Relaxed surfaces of YOSi8 (R-3m)

Miller indices refer to the conventional cell with roughly a = 3.8 Å, c = 91.2 Å. A slab's termination, or an adsorbate's site, needn't be the most stable one. Unless it was free, the lattice is the bulk crystal's, which may come from another functional.

A (0001) slab (2 O, 16 Si and 2 Y atoms), relaxed in r2SCAN:
20
Lattice="3.8241 0 0 -1.9121 3.3118 0 0 0 43.9897" pbc="T T F"
O 0 0 7.684
Y 0 2.208 8.218
Si 1.912 1.104 10.482
Si 0 2.208 11.377
Si 0 2.208 13.727
Si 0 0 14.516
Si 0 0 16.873
Si 1.912 1.104 17.667
Si 1.912 1.104 20.023
Si 0 2.208 20.817
Si 0 2.208 23.173
Si 0 0 23.967
Si 0 0 26.323
Si 1.912 1.104 27.117
Si 1.912 1.104 29.474
Si 0 2.208 30.262
Si 0 2.208 32.612
Si 0 0 33.507
Y 0 2.208 35.772
O 1.912 1.104 36.305
